Relaxed structures from a DFT study of Mn substituting for Rh at the Σ5 (310)[001] symmetric tilt grain boundary in CsCl-type RhAl

They can include metastable forms and reference structures, such as a clean host or a free molecule. Learned potentials proposed many of the starting structures, and made any amorphous part.

A slab (78 Al, 1 Mn and 77 Rh atoms, net moment 4.5 μB), relaxed in r2SCAN with the first 24 atoms held:
156
Lattice="8.9356 0 0 0 9.419 0 0 0 38.47" pbc="T T F"
Al 1.491 3.22 15.878
Al 4.47 3.22 15.878
Al 7.448 3.22 15.878
Rh 0.002 1.298 16.538
Rh 2.98 1.298 16.538
Rh 5.959 1.298 16.538
Al 1.491 6.065 16.52
Al 4.47 6.065 16.52
Al 7.448 6.065 16.52
Rh 0.002 4.334 17.822
Rh 2.98 4.334 17.822
Rh 5.959 4.334 17.822
Al 1.491 8.882 17.813
Al 4.47 8.882 17.813
Al 7.448 8.882 17.813
Rh 0.002 1.294 19.109
Rh 2.98 1.294 19.109
Rh 5.959 1.294 19.109
Al 1.491 6.041 19.126
Al 4.47 6.041 19.126
Al 7.448 6.041 19.126
Al 1.491 3.213 19.758
Al 4.47 3.213 19.758
Al 7.448 3.213 19.758
Al 1.492 3.184 6.507
Al 4.47 3.184 6.508
Al 7.449 3.184 6.507
Rh 0.002 1.374 7.343
Rh 2.981 1.374 7.343
Rh 5.959 1.374 7.343
Al 1.491 8.889 8.114
Al 4.47 8.889 8.114
Al 7.448 8.889 8.114
Rh 0.003 4.237 8.2
Rh 2.981 4.237 8.2
Rh 5.96 4.237 8.2
Al 1.491 2.373 9.122
Al 4.47 2.373 9.122
Al 7.448 2.373 9.122
Rh 0.001 7.11 9.134
Rh 2.979 7.11 9.134
Rh 5.958 7.11 9.134
Al 1.491 5.227 9.983
Al 4.47 5.227 9.983
Al 7.448 5.227 9.983
Rh 0.002 0.483 10.09
Rh 2.98 0.483 10.09
Rh 5.959 0.483 10.089
Al 1.491 7.981 10.946
Al 4.469 7.981 10.946
Al 7.448 7.981 10.946
Rh 0.002 3.31 11.011
Rh 2.981 3.31 11.011
Rh 5.959 3.31 11.011
Al 1.491 1.412 11.94
Al 4.469 1.412 11.94
Al 7.448 1.412 11.94
Rh 0.002 6.096 11.978
Rh 2.98 6.096 11.978
Rh 5.959 6.096 11.978
Al 1.491 4.203 12.873
Al 4.47 4.203 12.873
Al 7.448 4.203 12.873
Rh 0.002 8.922 12.862
Rh 2.98 8.922 12.862
Rh 5.959 8.922 12.862
Rh 0.002 2.344 13.82
Rh 2.98 2.344 13.82
Rh 5.958 2.344 13.82
Al 1.491 7.047 13.834
Al 4.469 7.048 13.834
Al 7.448 7.047 13.834
Al 1.491 0.436 14.751
Al 4.469 0.436 14.751
Al 7.448 0.436 14.751
Rh 0.002 5.09 14.783
Rh 2.98 5.09 14.783
Rh 5.959 5.09 14.783
Rh 0.002 7.951 15.736
Rh 2.981 7.951 15.736
Rh 5.959 7.951 15.736
Rh 0.001 7.935 19.902
Rh 2.98 7.935 19.903
Rh 5.958 7.935 19.903
Al 1.491 0.422 20.875
Al 4.469 0.422 20.874
Al 7.448 0.422 20.875
Rh 0.002 5.077 20.883
Rh 2.98 5.08 20.887
Rh 5.958 5.08 20.887
Rh 0.001 2.323 21.84
Rh 2.98 2.324 21.838
Rh 5.959 2.324 21.838
Al 1.491 7.029 21.794
Al 4.469 7.029 21.796
Al 7.448 7.029 21.794
Al 1.491 4.176 22.772
Al 4.469 4.176 22.774
Al 7.448 4.176 22.772
Rh 0.002 8.911 22.782
Rh 2.98 8.91 22.78
Rh 5.959 8.91 22.781
Al 1.491 1.392 23.693
Al 4.469 1.392 23.691
Al 7.448 1.392 23.693
Rh 0.002 6.083 23.688
Rh 2.981 6.087 23.699
Rh 5.959 6.087 23.699
Al 1.491 7.978 24.649
Al 7.448 7.978 24.649
Rh 0.002 3.264 24.668
Rh 2.979 3.264 24.662
Rh 5.96 3.264 24.662
Al 4.47 7.981 24.652
Rh 0.002 0.462 25.603
Rh 2.979 0.462 25.595
Rh 5.96 0.462 25.595
Al 1.491 5.155 25.599
Al 4.47 5.157 25.6
Al 7.449 5.155 25.599
Rh 0.002 7.046 26.507
Rh 2.979 7.054 26.522
Rh 5.96 7.054 26.522
Al 1.49 2.333 26.583
Al 4.47 2.336 26.572
Al 7.45 2.333 26.583
Rh 2.979 4.21 27.45
Rh 5.96 4.21 27.45
Rh 0.002 4.21 27.466
Al 1.486 8.972 27.485
Al 4.47 8.979 27.483
Al 7.453 8.972 27.485
Al 1.485 6.116 28.417
Al 4.469 6.11 28.409
Al 7.454 6.116 28.417
Rh 0.002 1.456 28.536
Rh 2.984 1.455 28.507
Rh 5.956 1.455 28.507
Rh 0.002 8.048 29.311
Rh 2.983 8.027 29.279
Rh 5.957 8.027 29.279
Al 1.491 3.341 29.494
Al 4.469 3.326 29.48
Al 7.448 3.341 29.494
Rh 0.001 5.245 30.209
Rh 2.991 5.225 30.19
Rh 5.948 5.225 30.189
Al 1.522 0.425 30.332
Al 7.417 0.425 30.332
Al 4.47 0.412 30.378
Al 1.525 6.959 31.213
Al 4.47 6.996 31.233
Al 7.414 6.958 31.213
Rh 2.897 8.788 32.028
Rh 6.042 8.789 32.028
Mn 0.001 8.903 32.416

A slab (78 Al, 1 Mn and 77 Rh atoms, net moment 3.5 μB), relaxed in r2SCAN with the first 24 atoms held:
156
Lattice="8.9356 0 0 0 9.419 0 0 0 38.47" pbc="T T F"
Al 1.491 3.22 15.878
Al 4.47 3.22 15.878
Al 7.448 3.22 15.878
Rh 0.002 1.298 16.538
Rh 2.98 1.298 16.538
Rh 5.959 1.298 16.538
Al 1.491 6.065 16.52
Al 4.47 6.065 16.52
Al 7.448 6.065 16.52
Rh 0.002 4.334 17.822
Rh 2.98 4.334 17.822
Rh 5.959 4.334 17.822
Al 1.491 8.882 17.813
Al 4.47 8.882 17.813
Al 7.448 8.882 17.813
Rh 0.002 1.294 19.109
Rh 2.98 1.294 19.109
Rh 5.959 1.294 19.109
Al 1.491 6.041 19.126
Al 4.47 6.041 19.126
Al 7.448 6.041 19.126
Al 1.491 3.213 19.758
Al 4.47 3.213 19.758
Al 7.448 3.213 19.758
Al 1.492 3.184 6.508
Al 4.47 3.184 6.508
Al 7.449 3.184 6.508
Rh 0.002 1.374 7.343
Rh 2.981 1.374 7.343
Rh 5.959 1.374 7.343
Al 1.491 8.889 8.114
Al 4.47 8.889 8.114
Al 7.448 8.889 8.114
Rh 0.003 4.237 8.2
Rh 2.981 4.237 8.2
Rh 5.96 4.237 8.2
Al 1.491 2.374 9.123
Al 4.47 2.374 9.123
Al 7.448 2.374 9.123
Rh 0.001 7.11 9.135
Rh 2.979 7.11 9.135
Rh 5.958 7.11 9.135
Al 1.491 5.227 9.983
Al 4.47 5.227 9.983
Al 7.448 5.227 9.983
Rh 0.002 0.483 10.09
Rh 2.98 0.483 10.09
Rh 5.959 0.483 10.09
Al 1.491 7.982 10.947
Al 4.469 7.982 10.947
Al 7.448 7.982 10.947
Rh 0.002 3.311 11.011
Rh 2.981 3.311 11.011
Rh 5.959 3.311 11.011
Al 1.491 1.413 11.94
Al 4.469 1.413 11.94
Al 7.448 1.413 11.94
Rh 0.002 6.096 11.978
Rh 2.98 6.096 11.978
Rh 5.959 6.096 11.978
Al 1.491 4.203 12.873
Al 4.47 4.203 12.873
Al 7.448 4.203 12.873
Rh 0.002 8.922 12.862
Rh 2.98 8.922 12.862
Rh 5.959 8.922 12.862
Rh 0.001 2.344 13.82
Rh 2.98 2.344 13.82
Rh 5.958 2.344 13.82
Al 1.491 7.048 13.834
Al 4.469 7.048 13.834
Al 7.448 7.048 13.834
Al 1.491 0.436 14.751
Al 4.469 0.436 14.751
Al 7.448 0.436 14.751
Rh 0.002 5.09 14.783
Rh 2.98 5.09 14.783
Rh 5.959 5.09 14.783
Rh 0.002 7.951 15.736
Rh 2.981 7.951 15.736
Rh 5.959 7.951 15.736
Rh 0.001 7.935 19.904
Rh 2.979 7.935 19.904
Rh 5.958 7.935 19.904
Al 1.491 0.421 20.875
Al 4.469 0.421 20.874
Al 7.448 0.422 20.875
Rh 0.002 5.079 20.886
Rh 2.98 5.081 20.889
Rh 5.959 5.08 20.889
Rh 0.002 2.323 21.839
Rh 2.979 2.324 21.837
Rh 5.959 2.324 21.837
Al 1.49 7.029 21.796
Al 4.47 7.03 21.796
Al 7.449 7.029 21.796
Al 1.491 4.176 22.772
Al 4.47 4.176 22.772
Al 7.449 4.176 22.772
Rh 0.002 8.91 22.786
Rh 2.979 8.91 22.782
Rh 5.96 8.91 22.782
Al 1.491 1.392 23.692
Al 4.47 1.393 23.686
Al 7.448 1.392 23.692
Rh 0.002 6.088 23.704
Rh 2.979 6.089 23.702
Rh 5.96 6.089 23.702
Al 4.47 7.98 24.649
Rh 0.002 3.265 24.666
Rh 2.98 3.263 24.66
Rh 5.96 3.263 24.66
Al 1.487 7.977 24.656
Al 7.453 7.977 24.656
Rh 0.002 0.462 25.603
Rh 2.983 0.46 25.595
Rh 5.956 0.46 25.595
Al 1.49 5.159 25.598
Al 4.47 5.156 25.593
Al 7.45 5.159 25.598
Rh 2.982 7.054 26.524
Rh 5.957 7.054 26.524
Al 1.488 2.33 26.579
Al 4.47 2.323 26.567
Al 7.452 2.331 26.579
Rh 0.002 7.072 26.575
Rh 2.988 4.199 27.444
Rh 5.952 4.199 27.444
Rh 0.002 4.207 27.455
Al 1.503 8.983 27.474
Al 4.47 8.962 27.505
Al 7.437 8.983 27.473
Al 1.527 6.075 28.393
Al 4.47 6.125 28.42
Al 7.412 6.074 28.393
Rh 0.003 1.419 28.54
Rh 2.983 1.449 28.512
Rh 5.958 1.449 28.512
Rh 2.928 8.024 29.287
Rh 6.012 8.024 29.287
Al 4.47 3.32 29.489
Al 1.489 3.353 29.46
Al 7.45 3.353 29.46
Mn 0.002 7.999 29.451
Rh 2.99 5.215 30.193
Rh 5.949 5.214 30.194
Rh 0.002 5.297 30.194
Al 4.47 0.393 30.344
Al 1.552 0.519 30.398
Al 7.388 0.52 30.398
Al 4.47 6.968 31.229
Al 1.583 6.873 31.362
Al 7.356 6.872 31.363
Rh 0.002 8.71 31.872
Rh 2.982 8.777 32.002
Rh 5.959 8.777 32.001

A slab (78 Al and 78 Rh atoms), relaxed in r2SCAN with the first 24 atoms held:
156
Lattice="8.9356 0 0 0 9.419 0 0 0 38.47" pbc="T T F"
Al 1.491 3.22 15.878
Al 4.47 3.22 15.878
Al 7.448 3.22 15.878
Rh 0.002 1.298 16.538
Rh 2.98 1.298 16.538
Rh 5.959 1.298 16.538
Al 1.491 6.065 16.52
Al 4.47 6.065 16.52
Al 7.448 6.065 16.52
Rh 0.002 4.334 17.822
Rh 2.98 4.334 17.822
Rh 5.959 4.334 17.822
Al 1.491 8.882 17.813
Al 4.47 8.882 17.813
Al 7.448 8.882 17.813
Rh 0.002 1.294 19.109
Rh 2.98 1.294 19.109
Rh 5.959 1.294 19.109
Al 1.491 6.041 19.126
Al 4.47 6.041 19.126
Al 7.448 6.041 19.126
Al 1.491 3.213 19.758
Al 4.47 3.213 19.758
Al 7.448 3.213 19.758
Al 4.474 3.21 6.533
Al 7.445 3.21 6.532
Al 1.492 3.443 6.479
Rh 1.493 6.121 7.028
Rh 5.959 1.385 7.336
Rh 0.038 1.45 7.327
Rh 2.945 1.451 7.328
Al 1.491 8.803 7.925
Al 4.439 8.922 8.102
Al 7.48 8.921 8.101
Rh 5.96 4.236 8.236
Rh 3.002 4.321 8.245
Rh 8.917 4.32 8.245
Al 1.491 2.401 9.11
Al 4.471 2.357 9.126
Al 7.448 2.356 9.126
Rh 0.016 7.076 9.102
Rh 2.965 7.077 9.103
Rh 5.959 7.129 9.128
Al 4.486 5.241 10.024
Al 7.433 5.241 10.024
Rh 0.015 0.465 10.06
Rh 2.967 0.466 10.06
Rh 5.959 0.484 10.08
Al 1.491 5.217 10.058
Al 1.491 7.978 10.931
Al 4.474 7.991 10.943
Al 7.444 7.991 10.942
Rh 2.989 3.3 11.008
Rh 5.959 3.305 11.021
Rh 8.93 3.299 11.008
Al 1.491 1.409 11.929
Al 4.463 1.401 11.931
Al 7.454 1.401 11.931
Rh 2.988 6.105 11.982
Rh 5.959 6.1 11.989
Rh 8.93 6.105 11.981
Al 1.491 4.199 12.875
Al 4.469 4.198 12.88
Al 7.449 4.198 12.88
Rh 0.005 8.923 12.856
Rh 2.977 8.923 12.856
Rh 5.959 8.921 12.86
Rh 0.002 2.34 13.815
Rh 2.979 2.341 13.815
Rh 5.958 2.338 13.817
Al 1.491 7.049 13.838
Al 4.47 7.053 13.843
Al 7.448 7.053 13.843
Al 1.491 0.438 14.752
Al 4.469 0.437 14.75
Al 7.449 0.437 14.75
Rh 0.002 5.092 14.78
Rh 2.98 5.092 14.78
Rh 5.959 5.09 14.784
Rh 0.003 7.952 15.736
Rh 2.979 7.952 15.736
Rh 5.959 7.951 15.74
Rh 0.001 7.934 19.903
Rh 2.98 7.934 19.903
Rh 5.958 7.934 19.904
Al 1.491 0.421 20.873
Al 4.469 0.422 20.873
Al 7.448 0.421 20.873
Rh 0.002 5.077 20.885
Rh 2.98 5.079 20.887
Rh 5.958 5.08 20.887
Rh 0.002 2.322 21.84
Rh 2.98 2.323 21.839
Rh 5.959 2.323 21.839
Al 1.49 7.028 21.795
Al 4.47 7.028 21.796
Al 7.448 7.028 21.795
Al 1.491 4.176 22.771
Al 4.47 4.175 22.773
Al 7.449 4.176 22.771
Rh 0.002 8.909 22.784
Rh 2.98 8.91 22.781
Rh 5.96 8.91 22.781
Al 1.49 1.391 23.69
Al 4.47 1.391 23.689
Al 7.449 1.391 23.69
Rh 0.002 6.083 23.697
Rh 2.979 6.086 23.7
Rh 5.96 6.086 23.701
Al 1.49 7.976 24.649
Al 4.47 7.978 24.648
Al 7.45 7.977 24.649
Rh 0.002 3.262 24.669
Rh 2.978 3.263 24.663
Rh 5.962 3.263 24.663
Rh 0.002 0.46 25.609
Rh 2.976 0.46 25.593
Rh 5.963 0.461 25.593
Al 1.489 5.151 25.6
Al 4.47 5.153 25.597
Al 7.45 5.152 25.6
Rh 0.002 7.049 26.531
Rh 2.976 7.05 26.521
Rh 5.963 7.05 26.521
Al 1.484 2.33 26.583
Al 4.47 2.337 26.56
Al 7.455 2.33 26.583
Rh 0.002 4.204 27.474
Rh 2.978 4.205 27.453
Rh 5.962 4.205 27.453
Al 1.483 8.971 27.483
Al 4.47 8.974 27.46
Al 7.457 8.971 27.483
Al 1.484 6.106 28.415
Al 4.47 6.09 28.398
Al 7.455 6.106 28.415
Rh 2.987 1.452 28.492
Rh 5.954 1.452 28.492
Rh 0.003 1.451 28.576
Rh 2.987 8.014 29.264
Rh 5.954 8.014 29.264
Rh 0.002 8.068 29.369
Al 1.486 3.341 29.505
Al 4.47 3.323 29.48
Al 7.454 3.341 29.505
Rh 2.986 5.214 30.19
Rh 5.953 5.213 30.19
Rh 0.002 5.266 30.226
Al 1.561 0.399 30.313
Al 4.47 0.417 30.315
Al 7.38 0.399 30.313
Al 4.47 6.946 31.197
Al 1.532 6.981 31.174
Al 7.408 6.98 31.174
Rh 2.994 8.766 31.978
Rh 5.948 8.767 31.978
